Relaxed structures: F-43m InSb(110) on P-4m2 Ga2AsP(100) [zincblende (110)]

3 cells of InSb(110) on 4 of Ga2AsP(100), with [1-1-2] along [010]; the film is strained by −1.6% and −2.1% in the plane and +1.5% along its normal. The learned potential PET-MAD placed the film on the substrate, for up to three pairs of terminations. DFT then relaxed up to 6 Å on each side of the interface, with the rest of the substrate held and the rest of the film rigid, and the same atoms of each slab alone.

The strained slab of F-43m InSb(110) alone (30 In and 30 Sb atoms), relaxed in r2SCAN+rVV10:
60
Lattice="7.8245 0 0 0 11.1223 0 0 0 35.84" pbc="T T F"
Sb 1.574 3.437 7.084
Sb 6.79 7.145 7.085
Sb 4.181 10.853 7.085
In 1.735 0.779 7.922
In 6.952 4.487 7.922
In 4.344 8.195 7.922
In 5.191 0.467 9.638
In 2.583 4.175 9.637
In 7.8 7.882 9.638
Sb 5.245 3.278 9.766
Sb 2.637 6.985 9.766
Sb 0.029 10.693 9.766
In 1.339 0.521 12.062
Sb 1.373 3.318 12.062
In 6.556 4.228 12.062
Sb 6.59 7.026 12.062
In 3.947 7.936 12.062
Sb 3.981 10.733 12.062
In 5.252 0.521 14.406
Sb 5.285 3.318 14.405
In 2.643 4.228 14.406
Sb 2.677 7.026 14.405
In 0.035 7.936 14.406
Sb 0.069 10.733 14.405
In 1.339 0.521 16.749
Sb 1.373 3.318 16.749
In 6.556 4.228 16.749
Sb 6.59 7.026 16.749
In 3.947 7.936 16.749
Sb 3.981 10.733 16.749
In 5.252 0.521 19.093
Sb 5.285 3.318 19.092
In 2.643 4.228 19.093
Sb 2.677 7.026 19.092
In 0.035 7.936 19.093
Sb 0.069 10.733 19.092
In 1.339 0.521 21.436
Sb 1.373 3.318 21.436
In 6.556 4.228 21.436
Sb 6.59 7.026 21.436
In 3.947 7.936 21.436
Sb 3.981 10.733 21.436
In 5.252 0.521 23.78
Sb 5.285 3.318 23.779
In 2.643 4.228 23.78
Sb 2.677 7.026 23.779
In 0.035 7.936 23.78
Sb 0.069 10.733 23.779
Sb 1.333 3.299 26.083
Sb 6.55 7.006 26.083
Sb 3.942 10.713 26.083
In 1.286 0.491 26.187
In 6.503 4.198 26.187
In 3.894 7.906 26.187
In 5.642 0.813 27.913
In 3.034 4.52 27.913
In 0.425 8.227 27.913
Sb 5.472 3.464 28.744
Sb 2.864 7.172 28.744
Sb 0.256 10.879 28.744

The interface (24 As, 48 Ga, 30 In, 24 P and 30 Sb atoms), relaxed in r2SCAN+rVV10:
156
Lattice="7.8245 0 0 0 11.1223 0 0 0 60.48" pbc="T T F"
P 1.956 2.947 7.559
P 5.869 2.947 7.559
P 1.956 8.508 7.559
P 5.869 8.508 7.559
Ga 3.911 1.808 8.1
Ga 7.823 1.808 8.1
Ga 3.911 7.369 8.1
Ga 7.823 7.369 8.1
Ga 1.961 4.116 9.627
Ga 5.874 4.116 9.627
Ga 1.961 9.678 9.627
Ga 5.874 9.678 9.627
As 0.005 5.553 9.67
As 3.917 5.553 9.67
As 0.005 11.114 9.67
As 3.917 11.114 9.67
Ga 0.002 1.444 11.641
Ga 3.914 1.444 11.641
P 1.958 2.796 11.627
P 5.87 2.796 11.627
Ga 0.002 7.005 11.641
Ga 3.914 7.005 11.641
P 1.958 8.357 11.627
P 5.87 8.357 11.627
As 0 0 13.588
As 3.912 0 13.588
Ga 1.956 4.122 13.588
Ga 5.868 4.122 13.588
As 0 5.561 13.588
As 3.912 5.561 13.588
Ga 1.956 9.683 13.588
Ga 5.868 9.683 13.588
Ga 0 1.439 15.544
Ga 3.912 1.439 15.544
P 1.956 2.781 15.544
P 5.868 2.781 15.544
Ga 0 7 15.544
Ga 3.912 7 15.544
P 1.956 8.342 15.544
P 5.868 8.342 15.544
As 0 0 17.5
As 3.912 0 17.5
Ga 1.956 4.122 17.5
Ga 5.868 4.122 17.5
As 0 5.561 17.5
As 3.912 5.561 17.5
Ga 1.956 9.683 17.5
Ga 5.868 9.683 17.5
Ga 0 1.439 19.457
Ga 3.912 1.439 19.457
P 1.956 2.781 19.457
P 5.868 2.781 19.457
Ga 0 7 19.457
Ga 3.912 7 19.457
P 1.956 8.342 19.457
P 5.868 8.342 19.457
As 0 0 21.413
As 3.912 0 21.413
Ga 1.956 4.122 21.413
Ga 5.868 4.122 21.413
As 0 5.561 21.413
As 3.912 5.561 21.413
Ga 1.956 9.683 21.413
Ga 5.868 9.683 21.413
Ga 0 1.439 23.369
Ga 3.912 1.439 23.369
P 1.956 2.781 23.369
P 5.868 2.781 23.369
Ga 0 7 23.369
Ga 3.912 7 23.369
P 1.956 8.342 23.369
P 5.868 8.342 23.369
Ga 5.894 4.141 25.3
Ga 1.915 4.172 25.31
As 3.917 5.556 25.347
Ga 1.957 9.68 25.281
As 3.913 11.109 25.283
As 7.804 5.625 25.374
Ga 5.873 9.668 25.352
As 0.005 11.117 25.357
Ga 3.861 1.555 27.117
P 5.889 2.747 27.191
P 1.986 8.262 27.213
P 1.904 2.845 27.251
Ga 0.019 1.401 27.366
Ga 3.964 6.932 27.365
Ga 7.785 7.055 27.386
P 5.833 8.374 27.369
Ga 1.96 10.094 28.583
As 3.859 0.326 29.14
Ga 5.89 3.936 29.203
Ga 5.728 9.9 29.207
Ga 2.01 4.047 29.308
As 0.009 5.495 29.29
As 3.968 5.471 29.337
As 7.815 0.03 29.473
In 6.692 2.949 31.518
In 2.25 11.023 31.549
Sb 1.702 2.632 31.577
In 4.535 6.622 31.648
Sb 4.635 9.381 31.627
Sb 7.206 5.818 31.847
Sb 0.748 9.87 33.799
In 3.11 3.21 33.93
In 5.853 10.489 33.93
Sb 5.704 2.17 33.997
Sb 3.219 5.964 34.006
In 0.681 7.091 34.005
Sb 1.922 2.288 36.266
In 7.104 3.198 36.266
Sb 7.138 5.996 36.266
In 4.496 6.906 36.266
Sb 4.53 9.703 36.266
In 1.888 10.613 36.266
Sb 5.834 2.288 38.609
In 3.192 3.198 38.61
Sb 3.226 5.996 38.609
In 0.584 6.906 38.61
Sb 0.618 9.703 38.609
In 5.8 10.613 38.61
Sb 1.922 2.288 40.953
In 7.104 3.198 40.953
Sb 7.138 5.996 40.953
In 4.496 6.906 40.953
Sb 4.53 9.703 40.953
In 1.888 10.613 40.953
Sb 5.834 2.288 43.296
In 3.192 3.198 43.297
Sb 3.226 5.996 43.296
In 0.584 6.906 43.297
Sb 0.618 9.703 43.296
In 5.8 10.613 43.297
Sb 1.922 2.288 45.64
In 7.104 3.198 45.64
Sb 7.138 5.996 45.64
In 4.496 6.906 45.64
Sb 4.53 9.703 45.64
In 1.888 10.613 45.64
Sb 5.834 2.288 47.983
In 3.192 3.198 47.984
Sb 3.226 5.996 47.983
In 0.584 6.906 47.984
Sb 0.618 9.703 47.983
In 5.8 10.613 47.984
Sb 1.882 2.268 50.287
Sb 7.098 5.976 50.287
Sb 4.49 9.683 50.287
In 7.051 3.168 50.391
In 4.443 6.876 50.391
In 1.835 10.583 50.391
In 3.582 3.49 52.117
In 0.974 7.197 52.117
In 6.19 10.905 52.117
Sb 6.021 2.434 52.948
Sb 3.412 6.142 52.948
Sb 0.804 9.849 52.948
